Relaxed point defects in HfSiO4 (I41/amd)

Each is one defect in a periodic cell, named by the atoms that it adds and removes. Nearby atoms may have rearranged, and its site needn't be the most stable one. Unless it was free, the lattice is the bulk crystal's, which may come from another functional.

One O vacancy (Hf16O63Si16, charge +2), loosely relaxed in r2SCAN+rVV10:
95
Lattice="6.5652 -6.5652 5.9659 6.5652 6.5652 5.9659 -6.5652 -6.5652 5.9659" pbc="T T T"
O -1.191 -1.584 2.6
O 1.19 -1.584 2.6
Si -0.001 -1.608 3.719
Hf 3.313 1.627 3.73
O 3.274 -2.867 4.137
O 3.261 -0.436 4.14
O -0.001 -2.842 4.776
O -0.001 -0.413 4.811
Hf -0.002 -4.895 5.221
Si 3.269 -1.652 5.22
O -2.089 -4.92 5.628
O 2.088 -4.921 5.624
O 2.072 1.622 5.645
O 4.512 1.626 5.632
O -4.554 -4.979 5.658
O 4.551 -4.979 5.658
O 4.501 -1.652 6.282
O 2.059 -1.648 6.313
Hf 6.566 -1.608 6.647
Si -3.305 -4.936 6.712
Si 3.303 -4.936 6.71
Hf -0.002 -1.639 6.731
Si 3.296 1.627 6.714
Hf 6.566 4.733 6.729
O 6.566 -3.794 7.043
O 0 -6.121 7.106
O 0 -3.69 7.123
O 6.564 0.379 7.141
O 6.564 2.789 7.119
O -3.281 -6.15 7.792
O 3.276 -6.149 7.791
O -3.288 -3.714 7.784
O 3.286 -3.715 7.784
O 3.304 0.414 7.798
O 3.302 2.847 7.791
Hf -3.278 -8.213 8.198
Hf 3.276 -8.212 8.201
Si -0.001 -4.911 8.191
Hf 3.257 -1.655 8.206
Si 6.564 1.584 8.22
O -1.215 -8.18 8.595
O 1.213 -8.18 8.594
Si 6.563 -4.207 8.564
O 5.368 -1.768 8.585
O 7.762 -1.767 8.586
O -1.209 -1.579 8.664
O 1.207 -1.579 8.664
O -1.21 -4.922 9.275
O 1.206 -4.921 9.276
O 5.325 -4.877 9.275
O 7.8 -4.877 9.278
O 5.352 1.622 9.287
O 7.776 1.622 9.287
Si -0.001 -8.166 9.661
Hf 3.247 -4.937 9.7
Si 6.565 -1.621 9.683
Hf 3.3 1.626 9.695
Hf 9.828 1.627 9.689
Si -0.001 -1.58 9.755
O 3.29 -9.432 10.103
O 3.303 -7.001 10.105
O 3.26 -2.872 10.104
O 9.87 -2.872 10.105
O 3.308 -0.44 10.104
O 9.822 -0.44 10.105
O 6.563 -2.94 10.636
O -0.002 -9.385 10.735
O -0.001 -6.977 10.761
O -0.002 -2.85 10.782
O 6.565 -0.436 10.762
O -0.002 -0.402 10.931
Hf 0 -11.405 11.061
Si 3.295 -8.217 11.185
Hf 0 -4.935 11.155
Si 3.282 -1.658 11.182
Si 9.848 -1.657 11.183
Hf 6.564 -4.979 11.267
O 2.05 -4.939 11.599
O 4.492 -4.944 11.61
O 2.063 -8.218 12.247
O 4.508 -1.671 12.249
O 8.621 -1.672 12.249
O 4.505 -8.213 12.278
O 2.06 -1.65 12.264
O 11.07 -1.648 12.266
Si 3.268 -4.938 12.68
Hf 6.563 -1.612 12.682
O 6.565 -6.132 13.102
O 6.565 -3.692 13.066
O 3.26 -6.152 13.763
O 3.262 -3.718 13.755
Si 6.564 -4.899 14.148
Hf 3.307 -8.219 14.169
O 5.353 -4.903 15.231
O 7.776 -4.903 15.23

One O vacancy (Hf16O63Si16), loosely relaxed in r2SCAN+rVV10:
95
Lattice="6.5652 -6.5652 5.9659 6.5652 6.5652 5.9659 -6.5652 -6.5652 5.9659" pbc="T T T"
O -1.212 -1.631 2.647
O 1.21 -1.631 2.649
Si -0.001 -1.643 3.737
Hf 3.258 1.641 3.719
O 3.28 -2.858 4.144
O 3.283 -0.428 4.145
O -0.001 -2.864 4.804
O 0 -0.438 4.819
Hf -0.002 -4.922 5.221
Si 3.28 -1.642 5.225
O -4.505 -4.941 5.638
O -2.07 -4.915 5.631
O 2.068 -4.916 5.63
O 4.502 -4.941 5.635
O 2.063 1.649 5.624
O 4.497 1.649 5.634
O 2.066 -1.643 6.308
O 4.499 -1.648 6.299
Si -3.284 -4.921 6.712
Si 3.282 -4.921 6.711
Hf 6.566 -1.67 6.726
Hf -0.002 -1.624 6.725
Si 3.279 1.646 6.706
Hf 6.566 4.922 6.741
O -0.001 -6.13 7.122
O 6.564 -3.777 7.102
O -0.001 -3.694 7.134
O 6.564 0.423 7.12
O 6.564 2.865 7.128
O -3.273 -6.14 7.786
O 3.272 -6.139 7.786
O -3.279 -3.703 7.788
O 3.279 -3.705 7.788
O 3.278 0.43 7.786
O 3.281 2.863 7.786
Si 6.565 -5.13 8.098
Hf -3.276 -8.202 8.205
Hf 3.274 -8.201 8.208
Si -0.001 -4.915 8.207
Hf 3.28 -1.639 8.209
Si 6.564 1.635 8.2
O -1.216 -8.195 8.615
O 1.214 -8.195 8.614
O -1.215 -1.599 8.648
O 1.212 -1.599 8.647
O 5.349 -1.645 8.61
O 7.779 -1.645 8.611
O 5.353 -4.969 9.257
O 7.776 -4.968 9.257
O -1.217 -4.918 9.285
O 1.216 -4.918 9.283
O 5.347 1.64 9.276
O 7.78 1.641 9.278
Si -0.001 -8.182 9.691
Hf 3.305 -4.923 9.69
Si -0.001 -1.602 9.731
Si 6.564 -1.647 9.689
Hf 3.283 1.641 9.692
Hf 9.845 1.641 9.686
O 3.284 -9.423 10.11
O 3.281 -6.993 10.111
O 3.279 -2.851 10.11
O 9.85 -2.851 10.11
O 3.289 -0.42 10.109
O 9.839 -0.421 10.109
O -0.002 -9.404 10.764
O -0.002 -6.981 10.776
O 6.565 -2.856 10.766
O -0.002 -2.831 10.794
O 6.565 -0.427 10.766
O -0.002 -0.401 10.858
Hf 6.563 -4.925 11.133
Hf 0.001 -11.443 11.171
Si 3.283 -8.207 11.19
Hf 0.001 -4.922 11.183
Si 3.279 -1.635 11.188
Si 9.85 -1.636 11.189
O 2.066 -4.917 11.6
O 4.501 -4.917 11.591
O 2.064 -8.214 12.263
O 4.499 -8.208 12.273
O 2.061 -1.62 12.27
O 4.495 -1.64 12.264
O 8.634 -1.64 12.266
O 11.067 -1.621 12.271
Si 3.285 -4.919 12.672
Hf 6.563 -1.641 12.67
O 6.565 -6.131 13.083
O 6.566 -3.694 13.084
O 3.284 -6.136 13.751
O 3.282 -3.702 13.751
Hf 3.283 -8.203 14.17
Si 6.564 -4.912 14.153
O 5.35 -4.914 15.24
O 7.778 -4.914 15.239

One O vacancy (Hf16O63Si16, charge -2, atomic moments summing to 1.3 μB), loosely relaxed in r2SCAN+rVV10:
95
Lattice="6.5652 -6.5652 5.9659 6.5652 6.5652 5.9659 -6.5652 -6.5652 5.9659" pbc="T T T"
O -1.251 -1.672 2.728
O 1.249 -1.671 2.729
Hf 3.253 1.641 3.721
Si -0.001 -1.653 3.755
O 3.292 -2.854 4.142
O 3.295 -0.424 4.151
O 0 -2.867 4.838
O -0.002 -0.446 4.838
Hf -0.002 -4.926 5.212
Si 3.288 -1.642 5.221
O -4.453 -4.893 5.59
O -2.049 -4.921 5.644
O 2.047 -4.923 5.643
O 4.451 -4.892 5.589
O 4.483 1.633 5.625
O 2.059 1.652 5.635
O 4.496 -1.655 6.306
O 2.07 -1.644 6.297
Si -3.28 -4.916 6.708
Si 3.278 -4.916 6.708
Hf 6.566 -1.713 6.725
Hf -0.001 -1.63 6.724
Si 3.28 1.646 6.705
Hf 6.566 5.459 6.88
O -0.001 -6.142 7.109
O 6.564 -3.829 7.123
O 6.564 2.87 7.092
O 0 -3.704 7.152
O 6.563 0.394 7.157
O -3.268 -6.132 7.786
O 3.267 -6.131 7.787
O -3.28 -3.7 7.788
O 3.277 -3.701 7.788
O 3.29 0.426 7.779
O 3.276 2.862 7.782
Si 6.565 -5.267 8.077
Hf -3.296 -8.198 8.198
Hf 3.294 -8.198 8.2
Si -0.001 -4.939 8.214
Hf 3.275 -1.639 8.208
Si 6.565 1.672 8.173
O -1.216 -8.2 8.622
O 1.214 -8.199 8.621
O 5.346 -1.676 8.617
O 7.782 -1.676 8.618
O -1.218 -1.594 8.606
O 1.216 -1.594 8.606
O -1.235 -4.975 9.262
O 1.233 -4.975 9.261
O 5.353 -4.957 9.282
O 7.776 -4.958 9.283
O 5.351 1.657 9.278
O 7.777 1.656 9.279
Si -0.001 -8.187 9.708
Hf 3.31 -4.923 9.692
Si -0.001 -1.656 9.701
Si 6.564 -1.658 9.689
Hf 3.282 1.651 9.691
Hf 9.846 1.652 9.687
O 3.272 -9.419 10.108
O 3.271 -6.989 10.117
O 3.254 -2.844 10.118
O 9.874 -2.843 10.118
O 3.304 -0.42 10.1
O 9.826 -0.421 10.1
O -0.002 -2.952 10.613
O -0.001 -9.408 10.781
O -0.002 -6.983 10.79
O 6.565 -2.852 10.781
O -0.002 -0.424 10.762
O 6.564 -0.429 10.752
Hf 6.563 -4.929 11.112
Hf 0 -11.507 11.22
Si 3.276 -8.207 11.187
Hf 0.001 -4.872 11.216
Si 3.265 -1.623 11.198
Si 9.863 -1.623 11.198
O 2.081 -4.933 11.592
O 4.505 -4.913 11.602
O 2.067 -8.219 12.27
O 4.494 -8.211 12.262
O 2.077 -1.561 12.292
O 4.504 -1.648 12.254
O 8.624 -1.648 12.255
O 11.051 -1.561 12.292
Si 3.284 -4.919 12.672
Hf 6.563 -1.649 12.68
O 6.565 -6.133 13.075
O 6.566 -3.695 13.092
O 3.274 -6.141 13.745
O 3.287 -3.703 13.748
Hf 3.287 -8.204 14.17
Si 6.564 -4.922 14.155
O 5.337 -4.931 15.217
O 7.792 -4.931 15.216

One O vacancy (Hf16O63Si16, charge -4), loosely relaxed in r2SCAN+rVV10:
95
Lattice="6.5652 -6.5652 5.9659 6.5652 6.5652 5.9659 -6.5652 -6.5652 5.9659" pbc="T T T"
O -1.301 -1.811 2.731
O 1.3 -1.811 2.731
Si -0.001 -1.533 3.669
Hf 3.227 1.646 3.726
O 3.312 -2.849 4.14
O 3.277 -0.42 4.154
O -0.001 -2.791 4.812
O -0.002 -0.416 4.861
Hf -0.001 -4.86 5.195
Si 3.291 -1.643 5.217
O -4.413 -4.852 5.552
O 4.41 -4.851 5.554
O 4.482 1.627 5.618
O 2.059 1.656 5.648
O -2.034 -4.908 5.657
O 2.031 -4.908 5.658
O 4.491 -1.654 6.308
O 2.075 -1.645 6.297
Si -3.284 -4.915 6.706
Si 3.282 -4.915 6.706
Hf 6.564 -1.78 6.733
Hf 0 -1.617 6.699
Si 3.285 1.641 6.704
Hf 6.564 5.491 6.923
O -0.001 -6.13 7.113
O -0.001 -3.687 7.147
O 6.566 2.814 7.056
O 6.565 -3.806 7.182
O 6.565 0.354 7.168
O -3.248 -6.129 7.787
O 3.246 -6.129 7.786
O -3.289 -3.698 7.788
O 3.285 -3.696 7.788
O 3.309 0.414 7.767
O 3.272 2.858 7.773
Si 6.562 -5.464 8.048
Hf -3.304 -8.203 8.191
Hf 3.302 -8.203 8.189
Si -0.001 -4.926 8.212
Hf 3.278 -1.636 8.208
Si 6.565 1.646 8.161
O -1.214 -8.203 8.622
O 1.212 -8.202 8.623
O 5.337 -1.673 8.638
O 7.791 -1.673 8.638
O -1.219 -1.584 8.613
O 1.218 -1.583 8.614
O -1.243 -4.965 9.248
O 1.241 -4.965 9.248
O 5.36 -4.937 9.306
O 7.769 -4.937 9.307
O 5.354 1.665 9.272
O 7.776 1.665 9.272
Si -0.001 -8.202 9.717
Hf 3.338 -4.92 9.688
Si -0.001 -1.649 9.714
Si 6.564 -1.631 9.697
Hf 3.268 1.665 9.681
Hf 9.862 1.664 9.685
O 3.251 -9.414 10.106
O 3.288 -6.986 10.12
O 3.253 -2.837 10.12
O 9.875 -2.838 10.12
O 3.307 -0.415 10.103
O 9.823 -0.415 10.103
O -0.001 -2.975 10.577
O 6.564 -0.393 10.746
O -0.001 -9.409 10.795
O -0.001 -6.978 10.774
O 6.563 -2.821 10.795
O -0.001 -0.429 10.783
Hf 6.566 -4.899 11.106
Si 3.273 -8.208 11.183
Hf -0.002 -4.891 11.206
Si 3.269 -1.617 11.201
Si 9.86 -1.617 11.2
Hf -0.002 -11.56 11.394
O 2.083 -4.938 11.583
O 4.505 -4.909 11.613
O 4.517 -1.644 12.244
O 8.612 -1.644 12.243
O 2.073 -8.219 12.275
O 4.487 -8.21 12.264
O 2.09 -1.568 12.294
O 11.04 -1.569 12.294
Si 3.279 -4.924 12.669
Hf 6.565 -1.631 12.686
O 6.564 -6.129 13.076
O 6.564 -3.686 13.101
O 3.255 -6.15 13.733
O 3.292 -3.708 13.739
Hf 3.285 -8.203 14.177
Si 6.565 -4.921 14.169
O 5.307 -4.949 15.178
O 7.822 -4.949 15.179

One O vacancy (Hf16O63Si16, charge -3, atomic moments summing to 0.6 μB), loosely relaxed in r2SCAN+rVV10:
95
Lattice="6.5652 -6.5652 5.9659 6.5652 6.5652 5.9659 -6.5652 -6.5652 5.9659" pbc="T T T"
O -1.286 -1.763 2.731
O 1.284 -1.762 2.732
Si -0.001 -1.588 3.704
Hf 3.242 1.645 3.726
O 3.315 -2.858 4.149
O 3.285 -0.425 4.151
O -0.001 -2.823 4.827
O -0.002 -0.424 4.845
Hf -0.001 -4.886 5.2
Si 3.293 -1.643 5.22
O -4.442 -4.888 5.584
O -2.045 -4.913 5.647
O 2.043 -4.914 5.647
O 4.44 -4.888 5.585
O 4.479 1.626 5.621
O 2.058 1.654 5.644
O 4.495 -1.653 6.311
O 2.075 -1.643 6.294
Si -3.279 -4.914 6.709
Si 3.277 -4.914 6.709
Hf 6.564 -1.756 6.733
Hf -0.001 -1.621 6.705
Si 3.282 1.643 6.706
Hf 6.565 5.507 6.899
O -0.001 -6.134 7.105
O 6.565 -3.824 7.148
O 0 -3.698 7.145
O 6.565 2.813 7.067
O 6.564 0.356 7.173
O -3.27 -6.128 7.788
O 3.269 -6.127 7.788
O -3.279 -3.696 7.786
O 3.276 -3.696 7.786
O 3.297 0.421 7.776
O 3.271 2.858 7.781
Si 6.565 -5.349 8.08
Hf -3.303 -8.204 8.195
Hf 3.3 -8.204 8.195
Si -0.001 -4.934 8.212
Hf 3.274 -1.637 8.208
Si 6.565 1.647 8.17
O -1.215 -8.198 8.622
O 1.213 -8.197 8.622
O 5.341 -1.68 8.631
O 7.787 -1.68 8.631
O -1.219 -1.592 8.602
O 1.217 -1.592 8.602
O -1.241 -4.977 9.248
O 1.24 -4.977 9.248
O 5.349 -4.919 9.3
O 7.78 -4.919 9.301
O 5.351 1.657 9.279
O 7.778 1.656 9.279
Si -0.001 -8.187 9.712
Hf 3.322 -4.919 9.693
Si -0.001 -1.66 9.701
Si 6.564 -1.644 9.695
Hf 3.275 1.656 9.688
Hf 9.853 1.656 9.688
O 3.248 -9.422 10.115
O 3.28 -6.99 10.117
O 3.246 -2.838 10.121
O 9.882 -2.839 10.121
O 3.306 -0.416 10.1
O 9.824 -0.416 10.1
O -0.001 -2.981 10.569
O 6.564 -0.409 10.749
O -0.001 -9.401 10.79
O -0.002 -6.977 10.783
O 6.564 -2.829 10.797
O -0.001 -0.429 10.755
Hf 6.564 -4.907 11.107
Si 3.271 -8.208 11.186
Hf 0 -4.879 11.215
Si 3.264 -1.617 11.2
Si 9.865 -1.617 11.2
Hf -0.001 -11.53 11.255
O 2.085 -4.94 11.587
O 4.506 -4.911 11.61
O 2.068 -8.218 12.276
O 4.488 -8.209 12.26
O 2.081 -1.552 12.293
O 4.507 -1.644 12.251
O 8.621 -1.644 12.251
O 11.047 -1.553 12.293
Si 3.282 -4.922 12.672
Hf 6.564 -1.637 12.686
O 6.564 -6.128 13.074
O 6.565 -3.689 13.1
O 3.266 -6.144 13.742
O 3.292 -3.708 13.747
Hf 3.289 -8.202 14.175
Si 6.564 -4.922 14.161
O 5.326 -4.94 15.205
O 7.802 -4.94 15.205

One O vacancy (Hf16O63Si16, charge -1, atomic moments summing to 0.7 μB), loosely relaxed in r2SCAN+rVV10:
95
Lattice="6.5652 -6.5652 5.9659 6.5652 6.5652 5.9659 -6.5652 -6.5652 5.9659" pbc="T T T"
O -1.248 -1.684 2.712
O 1.245 -1.679 2.712
Hf 3.262 1.641 3.723
Si -0.001 -1.646 3.753
O 3.293 -0.431 4.149
O 3.309 -2.864 4.153
O 0.001 -2.86 4.834
O -0.003 -0.436 4.828
Hf -0.001 -4.919 5.213
Si 3.291 -1.645 5.226
O -4.489 -4.944 5.624
O -2.064 -4.918 5.636
O 2.063 -4.92 5.634
O 4.488 -4.945 5.623
O 4.488 1.64 5.627
O 2.06 1.65 5.63
O 2.071 -1.643 6.299
O 4.5 -1.647 6.309
Si -3.283 -4.922 6.711
Si 3.282 -4.922 6.711
Hf 6.565 -1.686 6.734
Hf -0.001 -1.629 6.722
Si 3.28 1.646 6.705
Hf 6.565 5.249 6.847
O -0.001 -6.138 7.106
O 6.564 -3.827 7.118
O 0 -3.703 7.144
O 6.563 0.431 7.142
O 6.565 2.91 7.102
O -3.286 -6.14 7.787
O 3.286 -6.139 7.788
O -3.279 -3.704 7.787
O 3.276 -3.704 7.787
O 3.287 0.429 7.784
O 3.279 2.864 7.782
Si 6.564 -5.213 8.105
Hf -3.279 -8.206 8.212
Hf 3.276 -8.205 8.214
Si -0.001 -4.934 8.208
Hf 3.274 -1.641 8.207
Si 6.565 1.692 8.177
O -1.213 -8.193 8.618
O 1.211 -8.192 8.618
O 5.347 -1.661 8.615
O 7.782 -1.661 8.616
O -1.217 -1.594 8.609
O 1.214 -1.593 8.609
O -1.231 -4.969 9.263
O 1.229 -4.969 9.262
O 5.346 -4.961 9.266
O 7.782 -4.964 9.266
O 5.35 1.67 9.275
O 7.778 1.669 9.276
Si -0.001 -8.177 9.705
Hf 3.301 -4.923 9.693
Si 6.564 -1.65 9.688
Si -0.001 -1.646 9.702
Hf 3.284 1.643 9.691
Hf 9.844 1.643 9.687
O 3.254 -9.429 10.118
O 3.273 -6.996 10.115
O 3.252 -2.847 10.119
O 9.877 -2.847 10.119
O 3.293 -0.421 10.105
O 9.837 -0.422 10.105
O -0.002 -2.93 10.643
O -0.001 -9.395 10.783
O -0.002 -6.977 10.79
O 6.565 -2.85 10.776
O -0.002 -0.426 10.786
O 6.564 -0.425 10.756
Hf 6.563 -4.925 11.121
Hf 0.001 -11.47 11.168
Si 3.273 -8.21 11.191
Hf 0.001 -4.88 11.198
Si 3.257 -1.628 11.196
Si 9.872 -1.628 11.197
O 2.076 -4.926 11.594
O 4.504 -4.914 11.598
O 2.063 -8.212 12.274
O 4.493 -8.211 12.264
O 2.048 -1.574 12.286
O 4.487 -1.644 12.262
O 8.642 -1.643 12.263
O 11.081 -1.574 12.287
Si 3.283 -4.919 12.672
Hf 6.564 -1.643 12.671
O 6.565 -6.126 13.07
O 6.565 -3.692 13.085
O 3.277 -6.137 13.749
O 3.283 -3.701 13.748
Si 6.564 -4.916 14.149
Hf 3.288 -8.205 14.17
O 5.34 -4.922 15.218
O 7.789 -4.923 15.218

One O vacancy (Hf16O63Si16, charge +1, atomic moments summing to 0.5 μB), loosely relaxed in r2SCAN+rVV10:
95
Lattice="6.5652 -6.5652 5.9659 6.5652 6.5652 5.9659 -6.5652 -6.5652 5.9659" pbc="T T T"
O -1.198 -1.599 2.623
O 1.196 -1.599 2.623
Si -0.001 -1.621 3.734
Hf 3.295 1.64 3.726
O 3.277 -2.861 4.142
O 3.276 -0.429 4.146
O -0.001 -2.853 4.789
O -0.001 -0.417 4.816
Hf -0.002 -4.916 5.224
Si 3.277 -1.646 5.225
O -2.082 -4.914 5.628
O 2.08 -4.915 5.627
O 2.07 1.647 5.632
O 4.505 1.641 5.632
O -4.535 -4.963 5.652
O 4.532 -4.963 5.65
O 4.502 -1.653 6.294
O 2.064 -1.641 6.311
Si -3.294 -4.925 6.712
Si 3.292 -4.925 6.711
Hf -0.001 -1.628 6.728
Hf 6.565 -1.643 6.714
Si 3.287 1.643 6.71
Hf 6.566 4.792 6.727
O -0.001 -6.122 7.112
O 6.564 -3.815 7.067
O -0.001 -3.688 7.129
O 6.564 0.404 7.121
O 6.564 2.821 7.125
O -3.285 -6.142 7.79
O 3.283 -6.141 7.79
O -3.285 -3.707 7.788
O 3.283 -3.708 7.788
O 3.287 0.428 7.79
O 3.296 2.859 7.79
Hf -3.271 -8.204 8.203
Hf 3.269 -8.203 8.206
Si -0.001 -4.911 8.197
Si 6.564 -4.942 8.224
Hf 3.278 -1.644 8.21
Si 6.565 1.601 8.211
O -1.216 -8.187 8.607
O 1.214 -8.187 8.607
O 5.354 -1.664 8.602
O 7.775 -1.665 8.603
O -1.213 -1.584 8.656
O 1.21 -1.584 8.656
O -1.213 -4.923 9.279
O 1.212 -4.923 9.278
O 5.339 -4.936 9.276
O 7.79 -4.937 9.276
O 5.35 1.631 9.28
O 7.778 1.631 9.281
Si -0.001 -8.172 9.678
Hf 3.268 -4.924 9.695
Si -0.001 -1.59 9.743
Si 6.564 -1.649 9.689
Hf 3.295 1.636 9.693
Hf 9.833 1.636 9.689
O 3.287 -9.426 10.108
O 3.288 -6.994 10.111
O 3.273 -2.857 10.109
O 9.857 -2.857 10.109
O 3.29 -0.424 10.11
O 9.839 -0.424 10.11
O -0.002 -9.393 10.753
O -0.002 -6.981 10.774
O 6.564 -2.861 10.765
O -0.002 -2.845 10.785
O 6.565 -0.426 10.761
O -0.002 -0.401 10.897
Hf 0 -11.412 11.083
Si 3.286 -8.211 11.19
Hf 0.001 -4.935 11.165
Hf 6.563 -4.917 11.191
Si 3.277 -1.641 11.186
Si 9.852 -1.641 11.187
O 2.059 -4.924 11.599
O 4.494 -4.918 11.6
O 2.061 -8.219 12.259
O 4.5 -8.206 12.276
O 2.055 -1.635 12.267
O 4.492 -1.643 12.265
O 8.637 -1.644 12.265
O 11.074 -1.635 12.268
Si 3.276 -4.922 12.676
Hf 6.564 -1.626 12.662
O 6.565 -6.122 13.082
O 6.565 -3.693 13.08
O 3.276 -6.138 13.756
O 3.267 -3.706 13.755
Si 6.564 -4.906 14.148
Hf 3.285 -8.209 14.173
O 5.35 -4.908 15.232
O 7.779 -4.908 15.232
